Relaxed structures from a DFT study of a vacancy of In next to a vacancy of O in InGaZnO4 (P2/m)

They can include metastable forms and reference structures, such as a clean host or a free molecule. Learned potentials proposed many of the starting structures, and made any amorphous part.

A periodic cell (Ga24In23O95Zn24, net moment 1 μB), relaxed in HSE06:
166
Lattice="-9.4983 3.2922 -8.6329 -2.0037 -9.8765 8.6329 -7.7547 6.5843 8.6329" pbc="T T T"
O -11.481 4.922 -5.429
O -8.619 3.285 -5.324
In -7.629 1.652 -4.307
In -10.497 3.296 -4.286
In -10.492 -0.007 -4.21
O -6.645 0.003 -3.311
O -12.374 3.258 -3.279
O -9.538 -1.666 -3.162
O -9.543 1.65 -3.161
Zn -12.462 -0.008 -1.277
Zn -6.676 -0.006 -1.308
Ga -3.794 1.632 -1.273
Zn -12.436 3.29 -1.302
Zn -6.728 3.293 -1.331
Zn -12.446 6.589 -1.302
Ga -15.29 8.247 -1.276
Ga -9.536 -1.669 -1.218
Ga -9.552 1.643 -1.215
Ga -9.558 4.948 -1.239
O -4.675 -0.03 -1.09
O -10.468 -3.308 -1.029
O -10.464 -0.018 -1.037
O -10.46 3.296 -1.039
O -7.69 -1.66 -0.939
O -7.71 1.635 -0.927
O -13.472 1.658 -0.905
O -13.442 4.933 -0.871
O -9.517 -1.671 0.912
O -3.73 -1.661 0.883
O -9.57 1.636 0.913
O -3.806 1.632 0.906
O -9.573 4.95 0.918
O -15.295 4.951 0.949
O -15.3 8.221 0.933
O -9.53 -4.94 0.952
O -6.746 -3.292 1.032
O -12.57 -0.024 1.03
O -6.761 -0.007 1.005
O -1.071 -0.032 1.05
O -6.829 3.296 1.04
O -12.558 -3.308 1.059
O -12.515 3.283 1.097
O -12.548 6.594 1.053
Ga -7.688 -4.926 1.24
Ga -13.458 1.642 1.244
Ga -13.446 4.939 1.234
Zn -10.566 -6.586 1.305
Zn -10.564 -3.305 1.32
Zn -4.776 -3.289 1.324
Ga -13.482 -1.667 1.26
Ga -7.672 -1.648 1.251
Zn -10.577 -0.039 1.258
Zn -4.791 -0.026 1.318
Ga -7.713 1.635 1.277
Zn -10.544 3.295 1.313
Ga -1.951 -1.643 1.38
Zn -16.264 6.585 1.39
O -7.827 1.507 3.145
O -7.697 -4.923 3.187
O -13.506 -1.667 3.202
O -7.692 -1.653 3.185
O -10.663 -0.107 3.242
O -13.435 1.645 3.186
O -4.665 3.284 3.175
O -13.437 4.936 3.189
O -7.829 5.071 3.158
O -10.655 6.695 3.248
O -13.471 8.255 3.179
O -10.624 -3.312 3.307
O -4.833 -3.292 3.314
O -1.947 -1.673 3.259
O -4.824 -0.025 3.293
O -16.359 3.302 3.31
O -10.466 3.293 3.383
O -16.374 6.581 3.351
In -9.648 1.5 4.144
In -9.65 5.086 4.151
In -6.755 -6.568 4.294
In -9.634 -4.943 4.308
In -12.529 -3.3 4.31
In -6.754 -3.273 4.313
In -9.624 -1.684 4.306
In -12.526 -0.026 4.298
In -6.747 0.085 4.301
In -15.386 1.646 4.306
In -12.482 3.29 4.298
In -15.369 4.93 4.326
In -12.523 6.614 4.293
In -3.887 -4.925 4.367
In -15.417 -1.615 4.422
In -3.902 -1.648 4.366
In -3.902 1.601 4.404
O -8.655 -6.579 5.315
O -2.901 -6.578 5.337
O -14.425 -3.3 5.338
O -8.657 -3.306 5.323
O -14.377 0.035 5.341
O -8.679 -0.011 5.295
O -14.384 3.285 5.309
O -5.803 -8.207 5.423
O -11.568 -4.93 5.445
O -5.819 -4.935 5.445
O -2.916 -3.289 5.369
O -11.564 -1.656 5.432
O -5.821 -1.649 5.449
O -17.306 1.639 5.446
O -11.511 1.633 5.355
O -11.514 4.953 5.356
O -5.68 1.472 5.497
Zn -2.946 -6.598 7.326
Zn -8.7 -3.291 7.323
Zn -14.428 0.019 7.326
Zn -8.69 0.009 7.283
Ga -5.788 1.63 7.347
Ga -11.502 1.664 7.312
Zn -14.424 3.285 7.3
Ga -11.505 4.926 7.318
Zn -8.693 6.583 7.283
Ga -5.816 -4.936 7.385
Ga -11.542 -1.624 7.373
Ga -5.819 -1.638 7.388
Ga -17.308 1.634 7.38
O -9.661 1.699 7.49
O -12.428 3.293 7.518
O -6.707 3.289 7.537
O -9.661 4.893 7.5
O -6.731 -6.597 7.588
O -12.464 -3.269 7.594
O -6.716 -3.29 7.591
O -18.24 0.011 7.648
O -12.431 0.041 7.565
O -6.733 -0.004 7.642
Zn -8.627 3.294 7.609
O -3.963 -8.245 7.708
O -3.977 -4.96 7.7
O -9.727 -4.934 7.695
O -15.444 -1.631 7.747
O -9.704 -1.628 7.689
O -15.466 1.655 7.713
O -5.817 -4.951 9.543
O -11.534 -1.609 9.542
O -11.477 1.673 9.526
O -8.796 -3.281 9.646
O -5.8 -1.647 9.581
O -14.52 0.018 9.679
O -8.814 0.043 9.665
O -8.797 3.294 9.693
Zn -6.872 -6.599 9.794
Ga -3.976 -8.246 9.888
Ga -9.728 -4.926 9.92
Zn -12.573 -3.25 9.889
Ga -15.452 -1.63 9.857
Ga -9.697 -1.634 9.881
Zn -12.54 0.039 9.94
Zn -6.816 0.007 9.941
Zn -6.82 -3.295 9.96
Ga -9.699 1.644 10.017
O -9.692 -1.625 11.819
O -6.839 -3.292 11.934
O -12.595 0.046 11.932
O -9.695 1.662 11.897
In -8.751 -3.38 12.941
In -11.618 -1.603 12.924
In -8.743 -0.027 12.985
O -10.682 -3.273 13.932
O -7.699 -4.774 14.14

A periodic cell (Ga24In23O95Zn24, charge -1), relaxed in HSE06:
166
Lattice="-9.4983 3.2922 -8.6329 -2.0037 -9.8765 8.6329 -7.7547 6.5843 8.6329" pbc="T T T"
O -11.422 4.907 -5.459
O -8.617 3.283 -5.322
In -7.633 1.655 -4.297
In -10.506 3.312 -4.287
In -10.497 -0.001 -4.205
O -6.654 -0.003 -3.31
O -12.397 3.308 -3.317
O -9.541 -1.665 -3.164
O -9.553 1.659 -3.162
Zn -12.448 3.315 -1.351
Zn -12.464 0.006 -1.273
Zn -6.679 -0.01 -1.307
Zn -6.702 3.294 -1.29
Zn -12.441 6.59 -1.309
Ga -15.286 8.251 -1.267
Ga -9.535 -1.669 -1.219
Ga -9.554 1.65 -1.215
Ga -3.797 1.636 -1.24
Ga -9.556 4.948 -1.239
O -4.681 -0.043 -1.098
O -10.458 -3.309 -1.028
O -10.459 -0.016 -1.044
O -10.474 3.3 -1.045
O -7.69 -1.67 -0.944
O -7.713 1.632 -0.935
O -13.471 1.683 -0.917
O -13.443 4.939 -0.841
O -9.517 -1.667 0.912
O -3.722 -1.672 0.871
O -9.569 1.641 0.906
O -3.796 1.613 0.864
O -9.57 4.941 0.923
O -15.302 8.219 0.948
O -9.523 -4.937 0.96
O -12.551 -3.308 1.028
O -6.749 -3.295 1.034
O -1.071 -0.05 1.024
O -12.563 -0.011 1.005
O -6.768 -0.009 0.995
O -6.818 3.293 1.02
O -15.3 4.949 0.964
O -12.514 3.285 1.122
O -12.545 6.594 1.079
Ga -13.454 1.647 1.244
Ga -13.447 4.941 1.236
Zn -10.567 -6.584 1.308
Ga -7.685 -4.932 1.255
Zn -10.564 -3.305 1.323
Zn -4.777 -3.289 1.332
Ga -13.474 -1.665 1.257
Ga -7.673 -1.649 1.256
Zn -10.575 -0.033 1.26
Zn -4.791 -0.027 1.303
Ga -7.707 1.642 1.275
Zn -10.548 3.295 1.313
Ga -1.952 -1.647 1.392
Zn -16.266 6.584 1.395
O -7.844 1.493 3.138
O -7.695 -4.924 3.202
O -13.446 -1.655 3.177
O -7.696 -1.656 3.187
O -10.664 -0.107 3.242
O -13.437 1.638 3.186
O -4.607 3.281 3.222
O -13.447 4.936 3.195
O -7.843 5.073 3.16
O -13.474 8.259 3.193
O -10.617 -3.314 3.308
O -4.831 -3.285 3.318
O -1.948 -1.672 3.262
O -4.843 -0.04 3.269
O -16.361 3.294 3.312
O -10.655 6.695 3.254
O -10.468 3.29 3.389
O -16.38 6.581 3.356
In -9.656 1.496 4.146
In -9.656 5.086 4.162
In -6.756 -6.568 4.328
In -9.635 -4.944 4.32
In -12.536 -3.301 4.3
In -6.753 -3.272 4.325
In -15.464 -1.701 4.333
In -9.626 -1.685 4.307
In -12.538 -0.041 4.3
In -6.745 0.093 4.301
In -15.393 1.617 4.306
In -3.947 1.681 4.318
In -12.492 3.282 4.291
In -15.374 4.922 4.326
In -12.528 6.616 4.297
In -3.892 -4.916 4.387
In -3.909 -1.621 4.368
O -8.662 -6.58 5.332
O -2.896 -6.572 5.341
O -8.659 -3.302 5.329
O -14.404 -0.015 5.309
O -8.681 -0.01 5.298
O -14.392 3.268 5.307
O -11.53 4.945 5.349
O -5.803 -8.218 5.434
O -14.375 -3.302 5.37
O -2.918 -3.269 5.371
O -11.552 -1.657 5.438
O -17.31 1.643 5.449
O -11.52 1.627 5.356
O -11.559 -4.928 5.451
O -5.819 -4.924 5.457
O -5.827 -1.648 5.452
O -5.669 1.42 5.527
Zn -2.942 -6.597 7.333
Zn -8.704 -3.291 7.33
Zn -14.443 -0.005 7.283
Zn -8.694 0.006 7.284
Ga -11.511 1.657 7.312
Zn -14.429 3.273 7.298
Ga -11.508 4.918 7.311
Zn -8.693 6.574 7.289
Ga -5.817 -4.942 7.418
Ga -11.545 -1.624 7.374
Ga -5.821 -1.634 7.389
Ga -17.305 1.631 7.379
Ga -5.787 1.623 7.355
O -9.669 1.693 7.497
O -12.434 3.285 7.517
O -6.704 3.287 7.546
O -9.662 4.875 7.451
O -6.723 -6.597 7.569
O -12.455 -3.269 7.622
O -6.722 -3.281 7.589
O -12.445 0.036 7.559
Zn -8.625 3.286 7.608
O -3.951 -8.249 7.691
O -3.964 -4.952 7.678
O -9.727 -4.933 7.696
O -9.708 -1.625 7.699
O -18.24 0.015 7.67
O -6.745 -0.008 7.667
O -15.462 1.637 7.709
O -15.442 -1.637 7.779
O -5.802 -4.935 9.505
O -11.485 1.668 9.53
O -8.804 -3.283 9.647
O -11.539 -1.602 9.554
O -5.793 -1.648 9.58
O -14.521 0.018 9.7
O -8.821 0.042 9.678
O -8.803 3.291 9.691
Ga -3.971 -8.248 9.881
Ga -9.722 -4.938 9.927
Zn -12.568 -3.254 9.892
Zn -6.821 -3.299 9.948
Ga -15.451 -1.631 9.867
Ga -9.702 -1.637 9.891
Zn -6.818 0.001 9.944
Zn -6.837 -6.599 9.983
Zn -12.549 0.037 9.958
Ga -9.707 1.641 10.022
O -9.699 -1.625 11.826
O -6.86 -3.283 11.915
O -9.701 1.668 11.902
O -12.599 0.05 11.951
In -8.75 -3.391 12.945
In -11.623 -1.602 12.94
In -8.746 -0.03 12.984
O -10.682 -3.273 13.936
O -7.687 -4.731 14.169

A periodic cell (Ga24In23O95Zn24, net moment 1 μB), relaxed in DD-r2SCAN (24.7% exact exchange):
166
Lattice="-9.4467 3.2725 -8.5453 -1.9887 -9.8174 8.5453 -7.7065 6.545 8.5453" pbc="T T T"
O -11.421 4.891 -5.386
O -8.574 3.265 -5.284
In -7.588 1.642 -4.273
In -10.44 3.275 -4.251
In -10.435 -0.007 -4.178
O -6.61 0.004 -3.282
O -12.304 3.237 -3.249
O -9.485 -1.656 -3.137
O -9.49 1.64 -3.136
Zn -12.39 -0.009 -1.266
Zn -6.638 -0.005 -1.296
Ga -3.778 1.625 -1.262
Zn -12.362 3.268 -1.286
Zn -6.691 3.273 -1.319
Zn -12.374 6.548 -1.289
Ga -15.204 8.197 -1.258
Ga -9.484 -1.658 -1.21
Ga -9.501 1.633 -1.206
Ga -9.507 4.918 -1.229
O -4.651 -0.028 -1.082
O -10.409 -3.287 -1.023
O -10.405 -0.018 -1.034
O -10.4 3.275 -1.033
O -7.649 -1.649 -0.938
O -13.396 1.647 -0.904
O -7.67 1.625 -0.925
O -13.364 4.901 -0.87
O -9.475 -4.909 0.936
O -9.462 -1.66 0.898
O -3.706 -1.65 0.86
O -9.516 1.625 0.9
O -3.786 1.625 0.889
O -15.204 4.919 0.931
O -9.519 4.919 0.904
O -15.21 8.173 0.915
O -12.487 -3.288 1.038
O -6.709 -3.271 1.01
O -12.498 -0.025 1.012
O -6.724 -0.005 0.985
O -1.068 -0.032 1.023
O -6.792 3.275 1.017
O -12.476 6.554 1.035
O -12.441 3.262 1.077
Ga -7.643 -4.895 1.214
Ga -13.405 -1.658 1.234
Ga -7.627 -1.637 1.224
Zn -10.518 -0.038 1.236
Ga -13.378 1.631 1.221
Ga -13.365 4.908 1.212
Zn -10.508 -6.545 1.276
Zn -10.507 -3.284 1.291
Zn -4.751 -3.269 1.29
Ga -1.936 -1.635 1.346
Zn -4.765 -0.025 1.287
Ga -7.668 1.625 1.252
Zn -10.484 3.274 1.294
Zn -16.173 6.545 1.354
O -7.652 -4.893 3.144
O -7.647 -1.642 3.142
O -7.78 1.5 3.107
O -13.356 1.635 3.146
O -4.644 3.265 3.137
O -13.359 4.906 3.148
O -7.782 5.037 3.118
O -13.392 8.205 3.137
O -13.431 -1.657 3.161
O -1.935 -1.663 3.212
O -10.599 -0.104 3.204
O -4.795 -0.026 3.247
O -10.591 6.65 3.208
O -10.563 -3.291 3.262
O -4.804 -3.272 3.264
O -16.264 3.282 3.264
O -10.406 3.272 3.344
O -16.279 6.541 3.302
In -9.589 1.494 4.106
In -9.591 5.052 4.113
In -6.715 -6.529 4.243
In -12.453 -0.027 4.249
In -12.45 6.574 4.244
In -9.578 -4.913 4.255
In -3.863 -4.896 4.313
In -12.457 -3.281 4.258
In -6.713 -3.253 4.26
In -9.567 -1.674 4.257
In -3.878 -1.639 4.313
In -6.706 0.082 4.252
In -15.296 1.635 4.255
In -12.41 3.27 4.251
In -15.28 4.9 4.274
In -15.328 -1.605 4.374
In -3.879 1.589 4.354
O -8.627 -0.014 5.242
O -8.605 -6.54 5.255
O -2.883 -6.538 5.278
O -14.34 -3.282 5.279
O -8.605 -3.288 5.265
O -2.898 -3.27 5.309
O -14.294 0.035 5.285
O -11.445 1.622 5.302
O -14.302 3.265 5.252
O -11.45 4.924 5.302
O -5.768 -8.158 5.363
O -11.501 -4.901 5.384
O -5.784 -4.904 5.383
O -11.498 -1.647 5.373
O -5.786 -1.639 5.388
O -5.648 1.462 5.441
O -17.205 1.628 5.386
Zn -8.646 -3.274 7.248
Zn -8.636 0.007 7.214
Ga -11.436 1.653 7.243
Zn -14.338 3.266 7.227
Ga -11.439 4.897 7.246
Zn -8.64 6.545 7.213
Zn -2.926 -6.557 7.251
Ga -5.783 -4.907 7.307
Ga -11.477 -1.617 7.298
Ga -5.784 -1.63 7.311
Zn -14.341 0.018 7.254
Ga -17.208 1.625 7.305
Ga -5.753 1.618 7.278
O -9.602 1.691 7.409
O -12.356 3.273 7.441
O -9.602 4.86 7.414
O -6.693 -6.557 7.499
O -12.391 -3.251 7.513
O -6.675 -3.271 7.51
O -12.357 0.038 7.487
Zn -8.57 3.274 7.511
O -6.664 3.268 7.466
O -3.941 -8.193 7.622
O -9.672 -4.905 7.611
O -3.954 -4.93 7.613
O -9.649 -1.621 7.605
O -18.132 0.011 7.567
O -6.691 -0.006 7.563
O -15.377 1.645 7.627
O -15.352 -1.623 7.659
O -5.781 -4.925 9.438
O -11.464 -1.601 9.441
O -11.405 1.663 9.415
O -8.742 -3.264 9.539
O -5.761 -1.64 9.479
O -14.434 0.018 9.57
O -8.761 0.041 9.551
O -8.742 3.274 9.582
Zn -6.835 -6.56 9.682
Ga -15.357 -1.621 9.746
Ga -3.95 -8.196 9.772
Ga -9.668 -4.899 9.806
Zn -6.779 -3.278 9.843
Zn -12.499 -3.232 9.779
Ga -9.636 -1.627 9.766
Zn -12.466 0.038 9.822
Zn -6.775 0.004 9.826
Ga -9.635 1.635 9.894
O -9.63 -1.616 11.688
O -6.794 -3.274 11.803
O -12.519 0.046 11.798
O -9.635 1.651 11.762
In -8.696 -3.358 12.803
In -11.547 -1.594 12.784
In -8.69 -0.027 12.844
O -10.616 -3.25 13.79
O -7.654 -4.748 13.995

A periodic cell (Ga24In23O95Zn24, charge -1), relaxed in DD-r2SCAN (24.7% exact exchange):
166
Lattice="-9.4467 3.2725 -8.5453 -1.9887 -9.8174 8.5453 -7.7065 6.545 8.5453" pbc="T T T"
O -11.359 4.874 -5.418
O -8.572 3.264 -5.283
In -7.593 1.644 -4.265
In -10.448 3.291 -4.251
In -10.439 -0.004 -4.175
O -6.619 -0.003 -3.284
O -12.329 3.289 -3.289
O -9.489 -1.657 -3.141
O -9.5 1.648 -3.139
Zn -12.39 0.005 -1.264
Zn -6.641 -0.009 -1.298
Zn -12.374 3.294 -1.336
Zn -6.665 3.273 -1.282
Zn -12.369 6.548 -1.299
Ga -15.199 8.2 -1.252
Ga -9.484 -1.659 -1.213
Ga -9.503 1.639 -1.208
Ga -3.779 1.627 -1.235
Ga -9.505 4.917 -1.229
O -4.656 -0.042 -1.093
O -10.399 -3.289 -1.025
O -10.4 -0.017 -1.043
O -10.414 3.279 -1.043
O -7.649 -1.659 -0.944
O -7.673 1.622 -0.936
O -13.394 1.671 -0.919
O -13.364 4.907 -0.841
O -3.694 -1.661 0.842
O -3.774 1.604 0.846
O -9.469 -4.907 0.941
O -9.462 -1.656 0.895
O -9.514 1.63 0.891
O -15.209 4.916 0.944
O -9.514 4.909 0.905
O -15.212 8.17 0.929
O -12.479 -3.288 1.006
O -6.712 -3.274 1.009
O -1.068 -0.052 0.993
O -12.49 -0.012 0.984
O -6.729 -0.009 0.972
O -6.78 3.272 0.994
O -12.44 3.263 1.099
O -12.472 6.552 1.061
Ga -7.64 -4.902 1.224
Ga -13.396 -1.655 1.229
Ga -7.629 -1.638 1.226
Zn -10.516 -0.033 1.235
Ga -13.373 1.635 1.218
Ga -7.66 1.632 1.247
Ga -13.366 4.909 1.213
Zn -10.509 -6.544 1.277
Zn -10.506 -3.284 1.292
Zn -4.752 -3.268 1.294
Zn -4.765 -0.028 1.268
Zn -10.487 3.274 1.293
Ga -1.936 -1.639 1.362
Zn -16.176 6.543 1.357
O -13.37 -1.645 3.134
O -7.65 -1.644 3.142
O -7.797 1.485 3.097
O -13.357 1.627 3.145
O -7.799 5.039 3.12
O -13.396 8.209 3.149
O -7.65 -4.894 3.155
O -1.937 -1.662 3.217
O -10.601 -0.103 3.201
O -4.813 -0.043 3.22
O -4.583 3.26 3.174
O -13.369 4.904 3.152
O -10.591 6.649 3.213
O -10.555 -3.293 3.261
O -4.802 -3.265 3.266
O -16.265 3.272 3.264
O -10.408 3.27 3.348
O -16.285 6.541 3.306
In -9.596 1.49 4.105
In -9.597 5.051 4.128
In -12.462 -3.283 4.245
In -6.704 0.091 4.247
In -12.419 3.261 4.241
In -12.455 6.575 4.245
In -6.717 -6.529 4.273
In -9.579 -4.915 4.265
In -3.867 -4.887 4.327
In -6.712 -3.252 4.268
In -15.373 -1.692 4.279
In -9.57 -1.674 4.256
In -3.885 -1.612 4.316
In -12.464 -0.042 4.253
In -15.303 1.606 4.254
In -3.923 1.669 4.262
In -15.285 4.892 4.272
O -8.629 -0.012 5.244
O -14.309 3.247 5.248
O -8.611 -6.541 5.269
O -2.878 -6.532 5.277
O -14.29 -3.285 5.307
O -8.606 -3.283 5.268
O -2.9 -3.251 5.308
O -14.32 -0.017 5.252
O -11.451 1.616 5.304
O -11.469 4.916 5.291
O -5.769 -8.168 5.371
O -11.491 -4.898 5.388
O -5.784 -4.894 5.391
O -11.484 -1.649 5.378
O -5.793 -1.639 5.389
O -17.21 1.632 5.387
O -5.635 1.41 5.467
Zn -14.356 -0.007 7.211
Zn -8.639 0.002 7.214
Ga -11.445 1.645 7.243
Zn -14.343 3.253 7.223
Ga -11.441 4.888 7.236
Zn -8.639 6.534 7.216
Zn -2.921 -6.557 7.254
Ga -5.783 -4.912 7.334
Zn -8.649 -3.275 7.251
Ga -11.48 -1.619 7.298
Ga -5.786 -1.626 7.31
Ga -17.205 1.62 7.301
Ga -5.75 1.611 7.283
O -9.602 4.839 7.346
O -9.61 1.682 7.426
O -12.362 3.265 7.438
O -6.683 -6.557 7.484
O -12.382 -3.252 7.538
O -6.68 -3.262 7.504
O -12.372 0.032 7.48
Zn -8.568 3.265 7.507
O -6.66 3.264 7.471
O -3.929 -8.199 7.602
O -9.671 -4.904 7.607
O -3.94 -4.923 7.588
O -9.652 -1.62 7.613
O -18.132 0.014 7.587
O -6.702 -0.01 7.584
O -15.373 1.627 7.622
O -15.35 -1.631 7.691
O -5.765 -4.908 9.399
O -11.416 1.657 9.418
O -8.749 -3.268 9.538
O -11.468 -1.596 9.45
O -5.753 -1.642 9.474
O -14.435 0.017 9.588
O -8.766 0.038 9.564
O -8.748 3.274 9.577
Ga -3.944 -8.199 9.762
Ga -9.661 -4.912 9.813
Zn -6.78 -3.282 9.83
Zn -12.493 -3.238 9.782
Ga -15.356 -1.623 9.754
Ga -9.64 -1.631 9.772
Zn -12.475 0.035 9.836
Zn -6.777 -0.003 9.827
Zn -6.799 -6.56 9.859
Ga -9.643 1.632 9.891
O -9.637 -1.618 11.692
O -6.815 -3.264 11.781
O -12.522 0.049 11.814
O -9.641 1.657 11.761
In -8.695 -3.37 12.804
In -11.551 -1.594 12.797
In -8.691 -0.03 12.838
O -10.613 -3.247 13.791
O -7.639 -4.706 14.021

A periodic cell (Ga24In23O95Zn24, net moment 1 μB), relaxed in r2SCAN:
166
Lattice="-9.5138 3.2959 -8.5977 -2.0024 -9.8877 8.5977 -7.7605 6.5918 8.5977" pbc="T T T"
O -11.455 4.917 -5.44
O -8.627 3.288 -5.313
In -7.644 1.654 -4.283
In -10.515 3.306 -4.268
In -10.512 -0.009 -4.202
O -6.657 0.001 -3.284
O -12.411 3.301 -3.294
O -9.555 -1.671 -3.153
O -9.562 1.654 -3.148
Zn -12.477 -0.001 -1.266
Zn -6.69 -0.009 -1.295
Ga -3.807 1.633 -1.26
Zn -12.458 3.313 -1.327
Zn -6.736 3.299 -1.298
Zn -12.463 6.597 -1.323
Ga -15.305 8.252 -1.279
Ga -9.553 -1.673 -1.213
Ga -9.575 1.648 -1.206
Ga -9.579 4.955 -1.228
O -4.688 -0.03 -1.059
O -10.484 -3.315 -1.026
O -10.482 -0.019 -1.035
O -10.49 3.302 -1.044
O -7.701 -1.669 -0.94
O -7.724 1.636 -0.926
O -13.481 1.676 -0.92
O -13.454 4.947 -0.865
O -9.544 -4.951 0.936
O -9.534 -1.671 0.903
O -3.719 -1.674 0.854
O -9.586 1.646 0.9
O -3.809 1.63 0.91
O -15.318 4.959 0.93
O -9.588 4.953 0.903
O -15.323 8.225 0.918
O -12.557 -3.312 1.016
O -6.753 -3.299 1.015
O -12.576 -0.013 0.995
O -6.77 -0.008 0.978
O -1.063 -0.049 1.004
O -6.817 3.302 0.994
O -12.525 3.293 1.089
O -12.558 6.601 1.058
Ga -7.696 -4.938 1.218
Ga -13.478 -1.667 1.238
Ga -7.683 -1.653 1.229
Zn -10.588 -0.033 1.245
Ga -13.466 1.653 1.224
Ga -13.462 4.949 1.215
Zn -10.575 -6.6 1.289
Zn -10.572 -3.311 1.302
Zn -4.785 -3.294 1.3
Zn -4.802 -0.043 1.276
Ga -7.718 1.642 1.253
Zn -10.564 3.303 1.3
Ga -1.942 -1.654 1.368
Zn -16.287 6.591 1.369
O -7.835 1.518 3.117
O -4.687 3.284 3.128
O -7.846 5.07 3.139
O -7.711 -4.926 3.167
O -13.481 -1.662 3.16
O -7.703 -1.65 3.16
O -1.949 -1.675 3.24
O -10.672 -0.097 3.219
O -4.84 -0.042 3.24
O -13.451 1.644 3.161
O -13.465 4.941 3.168
O -10.665 6.699 3.233
O -13.496 8.266 3.162
O -10.626 -3.314 3.28
O -4.838 -3.292 3.284
O -16.378 3.3 3.278
O -16.393 6.588 3.326
O -10.487 3.304 3.358
In -9.656 1.516 4.13
In -9.661 5.085 4.163
In -6.767 -6.576 4.263
In -9.644 -4.947 4.296
In -3.889 -4.928 4.339
In -12.54 -3.303 4.285
In -6.761 -3.274 4.286
In -15.456 -1.669 4.298
In -9.634 -1.679 4.286
In -3.908 -1.636 4.348
In -12.542 -0.029 4.281
In -6.752 0.09 4.271
In -15.407 1.631 4.281
In -3.924 1.65 4.281
In -12.503 3.291 4.275
In -15.39 4.93 4.306
In -12.544 6.621 4.265
O -8.658 -6.586 5.318
O -2.906 -6.581 5.327
O -14.431 -3.306 5.306
O -8.66 -3.305 5.314
O -14.415 -0.004 5.292
O -8.684 -0.001 5.282
O -11.522 1.637 5.345
O -14.407 3.277 5.292
O -11.549 4.963 5.34
O -5.818 -8.209 5.413
O -11.573 -4.932 5.427
O -5.831 -4.946 5.43
O -2.922 -3.29 5.352
O -11.568 -1.657 5.413
O -5.834 -1.652 5.429
O -17.329 1.637 5.418
O -5.671 1.465 5.466
Zn -2.946 -6.605 7.308
Zn -8.712 -3.294 7.301
Ga -11.563 -1.627 7.349
Zn -14.453 0.001 7.263
Zn -8.698 0.008 7.262
Ga -17.328 1.631 7.349
Ga -5.787 1.635 7.313
Ga -11.523 1.662 7.299
Zn -14.442 3.281 7.275
Ga -11.518 4.924 7.295
Zn -8.698 6.582 7.268
Ga -5.826 -4.943 7.357
Ga -5.821 -1.633 7.362
O -9.664 4.881 7.415
O -12.463 0.037 7.532
O -9.673 1.696 7.499
O -12.453 3.294 7.497
Zn -8.627 3.293 7.545
O -6.715 3.291 7.493
O -6.741 -6.604 7.621
O -12.488 -3.272 7.568
O -6.725 -3.295 7.582
O -18.259 0.005 7.612
O -6.743 0.002 7.608
O -3.97 -8.259 7.679
O -3.985 -4.962 7.673
O -9.738 -4.936 7.663
O -15.456 -1.641 7.719
O -9.715 -1.628 7.658
O -15.478 1.643 7.672
O -5.819 -4.954 9.515
O -11.553 -1.612 9.498
O -5.798 -1.641 9.521
O -11.499 1.668 9.477
O -8.806 -3.286 9.589
O -14.534 0.013 9.64
O -8.814 0.038 9.611
O -8.794 3.3 9.635
Ga -3.957 -8.259 9.828
Zn -6.845 -6.606 9.824
Zn -12.588 -3.258 9.844
Ga -15.467 -1.637 9.802
Ga -9.708 -1.635 9.826
Ga -9.735 -4.937 9.87
Zn -6.834 -3.285 9.884
Zn -12.562 0.035 9.883
Zn -6.821 0.011 9.887
Ga -9.704 1.646 9.935
O -6.856 -3.288 11.845
O -9.704 -1.628 11.76
O -9.706 1.663 11.826
O -12.608 0.045 11.872
In -8.757 -3.387 12.879
In -11.63 -1.604 12.871
In -8.752 -0.028 12.919
O -10.686 -3.266 13.887
O -7.69 -4.777 14.07
